Relaxed point defects in CdSb2O6 (P312)

Each is one defect in a periodic cell, named by the atoms that it adds and removes. Nearby atoms may have rearranged, and its site needn't be the most stable one. Unless it was free, the lattice is the bulk crystal's, which may come from another functional.

O in place of one Cd atom (Cd7O49Sb16, charge +1, atomic moments summing to 0.9 μB), loosely relaxed in r2SCAN:
72
Lattice="0 0 9.6716 10.3862 0 0 5.1931 8.9947 0" pbc="T T T"
Cd 7.549 1.591 0.025
O 9.573 5.517 0.001
O 9.264 4.513 0.892
O 9.642 1.523 1.105
O 1.584 0.035 1.202
O 14.734 7.66 1.16
O 4.572 1.48 1.316
O 12.048 3.082 1.339
O 6.775 3.287 1.299
O 4.173 4.295 1.292
O 12.377 6.133 1.311
O 6.889 6.122 1.42
O 9.25 7.711 1.36
O 12.105 8.967 1.436
Sb 10.513 2.667 2.444
Sb 5.147 3.002 2.408
Sb 7.73 4.629 2.387
Sb 12.905 4.607 2.363
Sb 13.157 7.611 2.396
Sb 7.578 7.686 2.435
Sb 10.364 8.907 2.415
O 8.783 3.161 3.176
O 11.226 4.303 3.389
O 5.761 1.497 3.522
O 3.518 3.276 3.48
O 6.182 4.28 3.546
O 8.449 6.077 3.461
O 13.769 6.055 3.459
O 11.404 7.636 3.494
O 8.667 8.926 3.517
O 13.95 8.983 3.649
O 0.817 1.388 3.695
O 6.063 7.594 3.745
Cd 7.541 1.611 4.789
Cd 2.875 1.666 4.828
Cd 10.393 6.012 4.83
Sb 15.532 8.979 4.828
Cd 5.156 5.742 4.867
O 9.6 1.468 5.914
O 1.6 0.028 5.962
O 14.746 7.604 6.007
O 12.059 3.054 6.141
O 6.795 3.229 6.118
O 4.172 4.255 6.137
O 4.589 1.425 6.181
O 9.484 4.291 6.202
O 12.306 6.072 6.166
O 12.121 8.912 6.198
O 9.333 7.589 6.272
O 7.132 6.041 6.494
Sb 10.442 2.73 7.225
Sb 12.89 4.535 7.242
Sb 7.559 7.792 7.215
Sb 5.17 2.973 7.252
Sb 7.872 4.393 7.279
Sb 13.163 7.606 7.262
Sb 10.436 8.889 7.297
O 8.744 2.918 8.244
O 13.812 6.016 8.22
O 3.566 3.237 8.344
O 11.301 4.164 8.3
O 11.494 7.668 8.348
O 8.687 8.911 8.322
O 5.803 1.482 8.369
O 6.233 4.239 8.365
O 0.819 1.365 8.457
O 13.996 8.945 8.498
O 6.134 7.602 8.554
O 8.561 5.766 8.791
Cd 5.141 5.754 9.636
Sb 0.007 0.012 9.666
Cd 2.821 1.641 9.665

O in place of one Cd atom (Cd7O49Sb16, charge -1, atomic moments summing to 0.9 μB), loosely relaxed in r2SCAN:
72
Lattice="0 0 9.6716 10.3862 0 0 5.1931 8.9947 0" pbc="T T T"
Cd 2.792 1.643 0.03
Cd 7.582 1.606 0.026
Cd 5.182 5.739 0.01
Sb 5.198 8.989 0.017
O 9.617 1.428 1.147
O 14.728 7.61 1.152
O 6.808 8.939 1.171
O 4.568 1.477 1.324
O 6.792 3.227 1.322
O 4.167 4.279 1.302
O 12.376 6.102 1.335
O 12.047 3.036 1.424
O 9.436 4.2 1.357
O 6.978 6.025 1.425
O 9.282 7.68 1.391
O 12.103 8.945 1.436
Sb 10.354 2.799 2.414
Sb 5.172 3.004 2.419
Sb 7.859 4.527 2.426
Sb 12.889 4.568 2.395
Sb 7.608 7.607 2.441
Sb 13.156 7.581 2.401
Sb 10.358 8.903 2.424
O 5.749 1.478 3.534
O 8.703 3.037 3.5
O 3.557 3.273 3.514
O 6.198 4.285 3.526
O 11.272 4.296 3.494
O 13.773 6.032 3.473
O 8.431 6.059 3.531
O 11.41 7.637 3.507
O 8.654 8.91 3.518
O 11.14 1.441 3.662
O 6.055 7.608 3.707
O 13.943 8.931 3.659
Sb 10.364 0.019 4.802
Cd 7.551 1.582 4.796
Cd 2.825 1.656 4.8
Cd 5.184 5.748 4.841
Cd 10.401 6.006 4.807
O 9.622 1.45 5.981
O 14.741 7.626 5.986
O 6.808 8.985 5.963
O 6.777 3.214 6.104
O 4.172 4.271 6.149
O 4.579 1.436 6.172
O 12.071 3.044 6.172
O 9.5 4.316 6.202
O 12.311 6.078 6.185
O 12.112 8.914 6.184
O 7.036 6.032 6.319
O 9.351 7.581 6.259
Sb 5.168 2.978 7.25
Sb 7.847 4.437 7.203
Sb 7.562 7.708 7.22
Sb 10.439 2.758 7.257
Sb 12.899 4.539 7.261
Sb 13.185 7.621 7.252
Sb 10.424 8.892 7.292
O 8.719 2.989 8.23
O 13.829 6.026 8.229
O 11.329 4.167 8.325
O 6.23 4.27 8.337
O 11.533 7.712 8.342
O 8.661 8.936 8.282
O 5.816 1.488 8.36
O 3.578 3.231 8.362
O 8.369 6.057 8.411
O 11.184 1.389 8.505
O 6.078 7.602 8.519
O 13.996 8.953 8.504
O 9.571 6.193 9.002

O in place of one Sb atom (Cd8O49Sb15, charge +1, atomic moments summing to 1.7 μB), loosely relaxed in r2SCAN:
72
Lattice="0 0 9.6716 10.3862 0 0 5.1931 8.9947 0" pbc="T T T"
Cd 7.552 1.613 0.034
Cd 5.253 5.765 0.043
O 4.006 4.295 1.008
O 9.577 1.446 1.143
O 11.999 3.049 1.249
O 14.721 7.633 1.158
O 6.804 8.992 1.175
O 9.564 4.295 1.256
O 12.272 6.169 1.303
O 9.373 7.74 1.431
O 6.886 0.028 1.528
O 7.087 6.083 1.451
O 4.295 1.489 1.599
O 6.563 3.523 1.717
Sb 12.918 4.554 2.218
O 4.548 2.638 2.408
Sb 10.462 2.725 2.393
Sb 8.093 4.671 2.421
Sb 13.191 7.619 2.425
Sb 7.594 7.699 2.457
Sb 10.4 8.922 2.636
O 6.327 3.913 3.104
O 3.453 3 3.254
O 3.46 5.957 3.324
O 8.808 3.093 3.395
O 11.381 4.252 3.42
O 8.501 6.132 3.589
O 11.477 7.557 3.55
O 8.64 8.865 3.608
O 0.807 1.395 3.672
O 6.044 7.569 3.706
O 13.974 8.935 3.691
O 5.716 1.343 3.839
Cd 7.616 1.661 4.805
Cd 5.171 5.735 4.813
Cd 2.836 1.612 4.92
Cd 10.446 5.963 4.891
Sb 5.203 8.986 4.856
O 9.622 1.447 5.972
O 14.728 7.602 5.989
O 6.818 8.94 6.023
O 6.791 3.287 6.105
O 4.178 4.249 6.076
O 4.573 1.456 6.236
O 12.028 3.075 6.186
O 9.47 4.279 6.17
O 6.973 6.024 6.249
O 12.338 6.098 6.155
O 9.37 7.617 6.233
O 12.122 8.946 6.285
Sb 10.384 2.784 7.249
Sb 12.917 4.552 7.214
Sb 5.205 3.002 7.256
Sb 7.854 4.534 7.259
Sb 7.602 7.603 7.271
Sb 13.195 7.616 7.26
Sb 10.4 8.91 7.305
O 13.812 6.023 8.235
O 8.703 3.028 8.27
O 3.549 3.227 8.275
O 11.284 4.305 8.288
O 8.439 6.062 8.349
O 8.676 8.883 8.332
O 5.771 1.494 8.439
O 6.241 4.237 8.409
O 11.451 7.636 8.365
O 11.148 1.434 8.496
O 6.064 7.609 8.546
O 13.948 8.952 8.531
Cd 2.806 1.653 9.593
Cd 10.384 6.067 9.627
Sb 10.384 0.01 9.665

O in place of one Sb atom (Cd8O49Sb15, charge +3, atomic moments summing to 1.7 μB), loosely relaxed in r2SCAN:
72
Lattice="0 0 9.6716 10.3862 0 0 5.1931 8.9947 0" pbc="T T T"
O 14.707 7.613 1.01
O 9.521 1.354 1.066
O 6.771 8.988 1.122
O 12.158 6.278 1.35
O 9.314 7.725 1.279
O 6.887 0.107 1.385
O 4.484 1.642 1.434
O 6.681 3.342 1.359
O 9.481 4.194 1.416
O 6.986 6.045 1.409
O 12.009 3.115 1.612
O 4.205 4.997 1.909
Sb 13.19 7.729 2.231
Sb 10.146 2.556 2.411
Sb 7.575 7.646 2.387
Sb 10.364 8.948 2.389
Sb 7.835 4.58 2.462
Sb 5.213 3.02 2.626
O 12.337 4.017 2.605
O 3.914 5.81 2.918
O 11.457 7.53 3.327
O 8.666 8.907 3.439
O 8.61 3 3.48
O 11.34 4.075 3.485
O 8.52 6.109 3.461
O 5.79 1.427 3.599
O 11.118 1.386 3.638
O 13.948 8.868 3.632
O 6.262 4.289 3.665
O 6.041 7.583 3.661
O 3.602 3.214 3.755
Sb 5.186 8.94 4.836
Cd 2.817 1.502 4.939
Cd 7.568 1.581 4.937
Cd 10.374 6.108 4.916
Cd 5.247 5.734 4.975
O 14.688 7.565 5.945
O 9.644 1.41 5.961
O 6.806 8.899 5.985
O 9.52 4.268 6.129
O 12.346 6.044 6.148
O 4.596 1.484 6.202
O 12.093 3.028 6.242
O 6.812 3.215 6.19
O 4.183 4.269 6.207
O 7.066 6.006 6.208
O 9.357 7.668 6.156
O 12.082 8.864 6.199
Sb 10.412 2.772 7.221
Sb 7.895 4.512 7.23
Sb 7.633 7.577 7.232
Sb 13.158 7.587 7.246
Sb 5.201 2.999 7.313
Sb 12.916 4.533 7.29
Sb 10.4 8.91 7.272
O 8.766 3.048 8.258
O 11.283 4.27 8.34
O 13.757 6.036 8.31
O 8.469 6.053 8.314
O 11.422 7.61 8.321
O 8.674 8.872 8.271
O 5.755 1.454 8.413
O 6.272 4.257 8.393
O 13.953 8.973 8.429
O 11.195 1.473 8.53
O 3.609 3.304 8.476
O 6.069 7.589 8.452
Sb 5.201 8.983 9.541
Cd 2.875 1.543 9.605
Cd 7.54 1.744 9.618
Cd 5.265 5.756 9.576
Cd 10.323 5.997 9.615

O in place of one Sb atom (Cd8O49Sb15, charge -1, atomic moments summing to 1.8 μB), loosely relaxed in r2SCAN:
72
Lattice="0 0 9.6716 10.3862 0 0 5.1931 8.9947 0" pbc="T T T"
Cd 2.842 1.623 0.048
Cd 7.552 1.569 0.021
Cd 5.159 5.703 0.077
O 9.563 1.355 1.141
O 14.69 7.574 1.123
O 6.818 8.882 1.138
O 4.199 4.153 1.23
O 9.472 4.235 1.241
O 4.661 1.41 1.299
O 6.86 3.184 1.328
O 1.663 2.853 1.363
O 7.034 6.009 1.39
O 9.388 7.604 1.354
O 12.147 8.767 1.4
O 12.072 6.004 1.585
Sb 10.445 2.724 2.294
Sb 5.177 3.005 2.406
Sb 7.9 4.502 2.394
O 12.333 4.875 2.423
Sb 7.628 7.588 2.415
Sb 10.434 8.894 2.434
Sb 13.246 7.582 2.538
O 11.229 4.536 3.253
O 8.866 3.083 3.43
O 8.698 8.891 3.44
O 5.86 1.464 3.496
O 6.295 4.247 3.522
O 3.543 6.139 3.492
O 8.49 6.053 3.476
O 3.686 3.266 3.585
O 11.451 7.674 3.593
O 8.8 0.035 3.69
O 11.171 1.479 3.712
O 6.102 7.643 3.691
Sb 0.027 0.023 4.842
Cd 2.832 1.666 4.758
Cd 7.605 1.666 4.808
Cd 5.216 5.722 4.782
Cd 10.378 6.066 4.862
O 9.615 1.446 6.003
O 14.741 7.634 6.003
O 6.845 8.971 5.998
O 6.814 3.233 6.149
O 4.574 1.473 6.151
O 12.034 3.069 6.206
O 4.185 4.303 6.159
O 9.491 4.301 6.178
O 7.007 6.035 6.216
O 12.312 6.076 6.179
O 9.343 7.638 6.186
O 12.105 8.922 6.24
Sb 5.185 3.003 7.249
Sb 7.853 4.537 7.246
Sb 12.914 4.535 7.248
Sb 13.182 7.605 7.24
Sb 10.387 2.769 7.261
Sb 7.582 7.616 7.253
Sb 10.381 8.919 7.258
O 5.801 1.477 8.349
O 8.711 3.043 8.263
O 3.555 3.213 8.332
O 6.201 4.297 8.346
O 11.282 4.283 8.321
O 13.749 6.027 8.291
O 8.443 6.076 8.318
O 11.408 7.618 8.323
O 8.663 8.905 8.288
O 11.144 1.406 8.502
O 6.039 7.573 8.506
O 13.942 8.933 8.501
Cd 10.326 5.966 9.64
Sb 5.186 8.956 9.662

O in place of one Sb atom (Cd8O49Sb15, charge -3), loosely relaxed in r2SCAN:
72
Lattice="0 0 9.6716 10.3862 0 0 5.1931 8.9947 0" pbc="T T T"
Sb 0.054 0.058 0.027
Cd 2.785 1.62 0.006
Cd 5.259 5.789 0.097
O 1.598 0.169 1.051
O 9.551 1.51 1.145
O 9.574 7.571 1.079
O 14.688 7.639 1.1
O 4.554 1.418 1.311
O 4.188 4.224 1.327
O 9.493 4.305 1.327
O 7.027 5.967 1.289
O 12.417 6.065 1.312
O 6.82 3.138 1.352
O 12.004 3.116 1.362
O 12.183 8.925 1.402
Sb 7.81 4.657 2.322
Sb 10.385 8.742 2.26
Sb 10.345 2.812 2.409
Sb 5.197 2.912 2.425
Sb 12.921 4.526 2.407
Sb 13.245 7.617 2.437
O 8.697 3.186 3.442
O 7.987 7.427 3.433
O 11.489 7.568 3.446
O 5.679 1.339 3.515
O 3.539 3.16 3.504
O 6.202 4.22 3.528
O 11.295 4.294 3.495
O 13.729 5.983 3.48
O 8.625 0.066 3.69
O 11.111 1.487 3.692
O 8.618 6.049 3.651
O 5.598 7.572 3.674
O 8.92 8.492 3.677
Cd 7.498 1.683 4.744
Cd 2.785 1.519 4.766
Cd 5.218 5.776 4.792
Sb 15.501 8.979 4.797
Cd 10.529 6.024 4.854
O 9.573 1.469 5.936
O 6.816 8.93 5.935
O 4.565 1.491 6.129
O 6.805 3.239 6.142
O 4.178 4.318 6.143
O 9.477 4.31 6.149
O 14.657 7.659 6.066
O 12.055 3.096 6.185
O 6.997 6.037 6.205
O 12.325 6.108 6.212
O 9.376 7.595 6.213
O 12.098 8.944 6.242
Sb 10.367 2.797 7.187
Sb 5.176 3.012 7.237
Sb 7.844 4.562 7.237
Sb 7.572 7.62 7.248
Sb 10.38 8.922 7.242
Sb 12.917 4.56 7.253
Sb 13.184 7.652 7.314
O 8.705 3.078 8.239
O 8.646 8.962 8.207
O 5.782 1.494 8.339
O 3.547 3.226 8.334
O 6.182 4.301 8.328
O 11.269 4.318 8.288
O 13.773 6.028 8.304
O 8.446 6.085 8.294
O 11.442 7.674 8.341
O 11.109 1.494 8.414
O 6.014 7.635 8.445
O 8.778 0.003 8.539
Cd 7.571 1.613 9.662
Cd 10.434 5.954 9.67

O in place of one Sb atom (Cd8O49Sb15, charge -5), loosely relaxed in r2SCAN:
72
Lattice="0 0 9.6716 10.3862 0 0 5.1931 8.9947 0" pbc="T T T"
Cd 2.85 1.651 0.02
Sb 0.069 0.059 0.078
Cd 7.543 1.572 0.057
Cd 5.136 5.859 0.05
Cd 10.417 5.944 0.074
O 9.686 7.693 0.997
O 1.569 0.38 1.13
O 7.093 5.588 1.094
O 9.549 1.498 1.159
O 14.673 7.666 1.172
O 4.611 1.495 1.316
O 12.412 6.06 1.348
O 7.01 7.016 1.308
O 6.918 3.143 1.418
O 12.093 3.14 1.381
O 4.242 4.29 1.357
O 9.578 4.255 1.395
O 12.121 8.961 1.493
Sb 10.444 2.743 2.414
Sb 5.262 2.951 2.435
Sb 10.25 8.794 2.401
Sb 12.969 4.547 2.461
Sb 7.953 4.559 2.528
Sb 13.165 7.644 2.462
O 5.812 1.434 3.522
O 8.79 2.976 3.458
O 3.614 3.224 3.54
O 11.352 4.258 3.534
O 13.772 6.037 3.492
O 11.443 7.574 3.496
O 6.228 4.24 3.556
O 8.82 8.775 3.598
O 11.152 1.472 3.743
O 8.513 5.842 3.748
O 13.882 8.978 3.746
O 5.878 7.586 3.8
Cd 2.864 1.439 4.676
Cd 7.549 1.65 4.802
Cd 5.288 5.788 4.787
Cd 10.37 6.046 4.78
Sb 5.179 8.963 4.842
O 9.584 1.446 5.975
O 1.618 0.007 6.066
O 14.665 7.644 6.092
O 4.561 1.52 6.173
O 12.053 3.076 6.199
O 6.819 3.26 6.18
O 9.471 4.295 6.204
O 4.19 4.363 6.158
O 12.272 6.12 6.195
O 9.362 7.631 6.237
O 6.982 6.041 6.295
O 12.085 8.967 6.256
Sb 10.364 2.786 7.223
Sb 12.884 4.568 7.217
Sb 5.177 3.042 7.253
Sb 7.853 4.569 7.303
Sb 7.578 7.644 7.281
Sb 13.165 7.658 7.31
Sb 10.371 8.946 7.272
O 8.694 3.065 8.294
O 3.541 3.266 8.335
O 11.265 4.321 8.309
O 13.722 6.025 8.302
O 8.479 6.107 8.331
O 11.435 7.681 8.345
O 8.654 8.975 8.26
O 5.79 1.52 8.359
O 6.165 4.324 8.371
O 11.103 1.499 8.456
O 6 7.66 8.46
O 13.96 8.969 8.583

O in place of one Sb atom (Cd8O49Sb15, charge +2, atomic moments summing to 2.6 μB), loosely relaxed in r2SCAN:
72
Lattice="0 0 9.6716 10.3862 0 0 5.1931 8.9947 0" pbc="T T T"
O 14.743 7.625 1.011
O 9.541 1.362 1.069
O 6.793 8.977 1.126
O 12.246 6.3 1.164
O 9.331 7.691 1.276
O 6.921 0.079 1.37
O 4.523 1.576 1.441
O 6.6 3.34 1.386
O 9.413 4.177 1.372
O 6.977 6.042 1.407
O 11.972 3.148 1.581
O 4.203 5.068 1.949
Sb 13.214 7.702 2.224
Sb 10.168 2.584 2.407
Sb 7.597 7.626 2.395
Sb 10.398 8.917 2.379
O 12.247 4.149 2.527
Sb 7.8 4.555 2.458
Sb 5.168 2.97 2.71
O 3.888 5.89 2.944
O 11.487 7.466 3.289
O 8.524 6.082 3.446
O 8.61 2.98 3.463
O 11.249 4.118 3.451
O 8.705 8.864 3.45
O 5.857 1.357 3.595
O 11.109 1.38 3.635
O 13.96 8.843 3.639
O 3.621 3.234 3.72
O 6.282 4.272 3.694
O 6.063 7.574 3.669
Cd 2.823 1.588 4.847
Sb 5.204 8.936 4.831
Cd 7.592 1.58 4.94
Cd 5.205 5.707 4.949
Cd 10.387 6.082 4.892
O 9.656 1.406 5.968
O 14.701 7.566 5.961
O 6.832 8.923 5.967
O 9.51 4.264 6.131
O 4.575 1.487 6.218
O 6.799 3.204 6.202
O 7.045 6.007 6.201
O 12.347 6.046 6.181
O 9.368 7.648 6.156
O 12.085 8.867 6.202
O 12.095 3.044 6.262
O 4.189 4.306 6.275
Sb 10.412 2.771 7.226
Sb 7.88 4.514 7.224
Sb 7.629 7.586 7.211
Sb 5.188 2.992 7.333
Sb 12.911 4.535 7.327
Sb 13.161 7.599 7.259
Sb 10.394 8.913 7.266
O 8.757 3.046 8.253
O 13.735 6.05 8.35
O 8.46 6.054 8.302
O 11.414 7.617 8.319
O 8.67 8.869 8.269
O 5.767 1.451 8.421
O 6.271 4.254 8.406
O 11.262 4.277 8.353
O 6.072 7.595 8.446
O 13.957 8.982 8.439
O 11.208 1.477 8.532
O 3.602 3.299 8.512
Sb 5.215 8.99 9.546
Cd 5.257 5.753 9.591
Cd 10.294 5.983 9.623
Cd 2.894 1.538 9.653
Cd 7.532 1.775 9.666

O in place of one Sb atom (Cd8O49Sb15, charge -2, atomic moments summing to 0.9 μB), loosely relaxed in r2SCAN:
72
Lattice="0 0 9.6716 10.3862 0 0 5.1931 8.9947 0" pbc="T T T"
Cd 2.85 1.642 0.057
Cd 7.544 1.593 0.053
Cd 5.172 5.693 0.084
O 9.567 1.36 1.143
O 4.215 4.163 1.125
O 14.695 7.582 1.133
O 6.826 8.879 1.14
O 4.631 1.41 1.303
O 12.002 2.879 1.301
O 9.454 4.238 1.251
O 6.839 3.163 1.371
O 7.054 6.015 1.379
O 9.405 7.604 1.357
O 12.144 8.756 1.384
O 12.103 5.981 1.585
Sb 10.442 2.739 2.302
Sb 5.043 3.079 2.411
Sb 7.867 4.483 2.398
O 12.377 4.847 2.425
Sb 7.645 7.576 2.414
Sb 10.435 8.927 2.432
Sb 13.235 7.575 2.53
O 11.258 4.521 3.252
O 8.872 3.09 3.446
O 5.87 1.485 3.457
O 6.278 4.271 3.525
O 8.496 6.037 3.474
O 13.902 6.162 3.535
O 8.704 8.864 3.453
O 11.444 7.682 3.583
O 8.797 0.029 3.687
O 11.167 1.473 3.7
O 3.676 3.247 3.685
O 6.109 7.64 3.69
Sb 0.028 0.022 4.834
Cd 2.851 1.66 4.752
Cd 7.582 1.663 4.778
Cd 5.205 5.708 4.775
Cd 10.386 6.067 4.84
O 9.615 1.447 5.993
O 14.747 7.638 6.007
O 6.846 8.969 5.997
O 6.823 3.224 6.144
O 4.599 1.46 6.161
O 12.024 3.081 6.196
O 9.494 4.303 6.172
O 4.216 4.352 6.211
O 7.012 6.037 6.212
O 12.31 6.078 6.182
O 9.352 7.635 6.19
O 12.112 8.917 6.246
Sb 7.857 4.534 7.238
Sb 12.918 4.534 7.247
Sb 13.188 7.604 7.246
Sb 10.392 2.767 7.255
Sb 5.191 2.999 7.251
Sb 7.587 7.613 7.253
Sb 10.387 8.918 7.268
O 8.72 3.04 8.258
O 3.528 3.163 8.281
O 6.225 4.283 8.34
O 11.278 4.289 8.316
O 13.734 6.032 8.3
O 8.452 6.073 8.314
O 11.409 7.614 8.329
O 8.663 8.901 8.292
O 5.813 1.474 8.359
O 11.145 1.4 8.495
O 6.042 7.574 8.505
O 13.942 8.935 8.509
Cd 10.332 5.957 9.664
Sb 5.189 8.957 9.668

O in place of one Sb atom (Cd8O49Sb15, charge -4, atomic moments summing to 0.9 μB), loosely relaxed in r2SCAN:
72
Lattice="0 0 9.6716 10.3862 0 0 5.1931 8.9947 0" pbc="T T T"
Cd 2.844 1.61 0.033
Cd 5.138 5.808 0.01
Sb 10.401 0.09 0.058
Cd 7.493 1.615 0.059
Cd 10.444 5.957 0.068
O 9.626 7.669 1.026
O 9.464 1.513 1.128
O 1.451 0.48 1.19
O 7.092 5.831 1.247
O 14.711 7.644 1.159
O 4.644 1.513 1.289
O 12.089 3.157 1.333
O 12.419 6.065 1.329
O 6.895 3.28 1.361
O 4.253 4.312 1.361
O 9.566 4.265 1.381
O 12.121 8.934 1.441
O 7.268 7.152 1.568
Sb 10.451 2.706 2.373
Sb 5.273 2.969 2.431
Sb 12.965 4.545 2.444
Sb 13.171 7.638 2.438
Sb 10.256 8.8 2.389
Sb 7.987 4.55 2.568
O 8.8 2.947 3.435
O 5.858 1.445 3.486
O 3.622 3.232 3.526
O 11.355 4.224 3.509
O 13.752 6.038 3.483
O 11.45 7.581 3.477
O 6.25 4.238 3.573
O 8.812 8.832 3.566
O 11.143 1.467 3.75
O 13.894 8.967 3.72
O 8.556 5.836 3.773
O 5.884 7.554 3.816
Cd 2.854 1.464 4.681
Cd 7.566 1.64 4.805
Cd 5.246 5.769 4.796
Cd 10.423 6.016 4.78
Sb 5.188 8.942 4.832
O 9.581 1.415 5.978
O 14.668 7.631 6.097
O 6.795 8.977 6.081
O 4.558 1.505 6.164
O 12.049 3.063 6.198
O 6.806 3.244 6.177
O 4.177 4.342 6.161
O 9.46 4.273 6.182
O 12.28 6.099 6.187
O 9.349 7.611 6.238
O 12.078 8.945 6.244
O 6.951 6.032 6.315
Sb 10.356 2.773 7.204
Sb 12.879 4.55 7.226
Sb 5.168 3.024 7.25
Sb 7.85 4.551 7.286
Sb 7.578 7.628 7.283
Sb 13.156 7.644 7.294
Sb 10.361 8.93 7.258
O 5.783 1.499 8.346
O 8.692 3.05 8.275
O 3.539 3.253 8.344
O 11.251 4.315 8.292
O 13.716 6.023 8.293
O 8.458 6.079 8.344
O 11.429 7.666 8.33
O 8.648 8.961 8.259
O 11.098 1.496 8.448
O 6.173 4.294 8.375
O 6.064 7.646 8.578
O 13.941 8.961 8.563

Cd in place of one O atom (Cd9O47Sb16, charge +2), loosely relaxed in r2SCAN:
72
Lattice="0 0 9.6716 10.3862 0 0 5.1931 8.9947 0" pbc="T T T"
Cd 2.816 1.568 0.013
Cd 7.579 1.638 0.003
Cd 5.39 5.727 0.004
Sb 15.569 8.992 0.014
Cd 12.516 6.534 0.309
O 9.587 1.361 1.235
O 4.227 4.29 1.243
O 14.605 7.568 1.162
O 6.802 8.876 1.174
O 4.624 1.426 1.294
O 6.849 3.217 1.346
O 12.039 2.963 1.389
O 9.456 4.203 1.385
O 7.071 6.004 1.439
O 9.39 7.57 1.39
O 12.162 8.773 1.399
Sb 12.885 4.563 2.296
Sb 5.189 2.99 2.38
Sb 10.4 8.892 2.436
Sb 10.41 2.74 2.457
Sb 7.864 4.496 2.509
Sb 7.604 7.589 2.478
Sb 13.322 7.805 2.711
O 3.558 3.306 3.444
O 13.781 6.071 3.413
O 5.823 1.46 3.497
O 8.767 3.037 3.514
O 6.197 4.249 3.54
O 11.293 4.305 3.456
O 11.483 7.622 3.528
O 8.691 8.899 3.463
O 8.453 6.057 3.557
O 0.849 1.461 3.74
O 6.02 7.65 3.699
O 8.844 0.158 3.809
Cd 2.873 1.721 4.802
Cd 5.188 5.717 4.825
Sb 0.116 0.07 4.928
Cd 7.557 1.685 4.892
Cd 10.389 5.94 4.856
O 14.767 7.619 5.937
O 6.913 8.987 6.037
O 9.63 1.424 6.079
O 6.74 3.227 6.133
O 4.159 4.244 6.139
O 12.378 6.081 6.126
O 4.559 1.423 6.173
O 12.001 3.063 6.23
O 9.457 4.28 6.195
O 6.967 6.037 6.211
O 9.372 7.547 6.24
O 12.081 8.904 6.201
Sb 13.225 7.636 7.141
Sb 7.79 4.504 7.197
Sb 12.904 4.522 7.209
Sb 10.37 2.798 7.302
Sb 5.143 2.95 7.275
Sb 7.584 7.593 7.259
Sb 10.38 8.874 7.269
O 13.804 6.045 8.246
O 8.701 3.088 8.302
O 3.513 3.213 8.348
O 6.187 4.219 8.346
O 11.28 4.361 8.337
O 8.272 6.028 8.342
O 11.487 7.573 8.307
O 8.687 8.829 8.332
O 5.8 1.425 8.361
O 6.012 7.619 8.504
O 13.923 8.895 8.538
O 11.13 1.459 8.57
Cd 9.904 5.808 9.665

Cd in place of one O atom (Cd9O47Sb16, charge +4), loosely relaxed in r2SCAN:
72
Lattice="0 0 9.6716 10.3862 0 0 5.1931 8.9947 0" pbc="T T T"
Cd 2.823 1.576 0
Cd 5.326 5.679 0.023
Cd 12.648 7.082 0.133
O 9.565 1.359 1.199
O 14.589 7.556 1.242
O 6.786 8.898 1.168
O 4.626 1.415 1.311
O 6.849 3.246 1.304
O 12.062 3.014 1.429
O 9.485 4.239 1.361
O 4.136 4.26 1.37
O 7.022 6.013 1.422
O 9.403 7.546 1.364
O 12.171 8.78 1.439
Sb 10.362 2.73 2.42
Sb 5.279 2.915 2.409
Sb 10.374 8.857 2.443
Sb 7.87 4.53 2.467
Sb 7.571 7.589 2.451
Sb 2.607 4.291 2.616
Sb 13.317 7.832 2.8
O 13.706 6.006 3.32
O 8.669 8.88 3.446
O 5.912 1.381 3.482
O 8.757 3.066 3.484
O 6.218 4.232 3.526
O 11.28 4.343 3.468
O 8.427 6.076 3.538
O 11.473 7.544 3.497
O 3.707 3.119 3.628
O 11.225 1.497 3.724
O 5.985 7.662 3.679
O 8.835 0.224 3.812
Cd 5.27 5.697 4.839
Sb 0.109 0.088 4.914
Cd 2.855 1.564 4.916
Cd 7.576 1.752 4.939
Cd 10.316 5.976 4.905
O 14.737 7.591 5.839
O 9.618 1.409 6.094
O 4.618 1.47 6.147
O 6.745 3.288 6.141
O 12.385 6.025 6.063
O 12.07 8.901 6.148
O 6.858 8.98 6.068
O 12.012 3.043 6.24
O 4.176 4.287 6.17
O 9.464 4.286 6.198
O 6.981 6.052 6.232
O 9.316 7.614 6.188
Sb 13.198 7.592 7.015
Sb 7.808 4.531 7.226
Sb 12.908 4.504 7.223
Sb 10.357 8.903 7.225
Sb 10.37 2.801 7.294
Sb 5.164 2.979 7.287
Sb 7.578 7.599 7.284
O 13.764 6.046 8.242
O 11.375 7.485 8.16
O 5.815 1.416 8.348
O 8.717 3.1 8.304
O 8.674 8.87 8.31
O 3.539 3.225 8.374
O 6.208 4.221 8.384
O 11.293 4.345 8.353
O 8.3 6.054 8.358
O 5.982 7.594 8.513
O 11.117 1.457 8.57
O 13.856 8.788 8.563
Cd 7.591 1.69 9.625
Cd 10.006 5.821 9.588
Sb 15.572 8.987 9.663
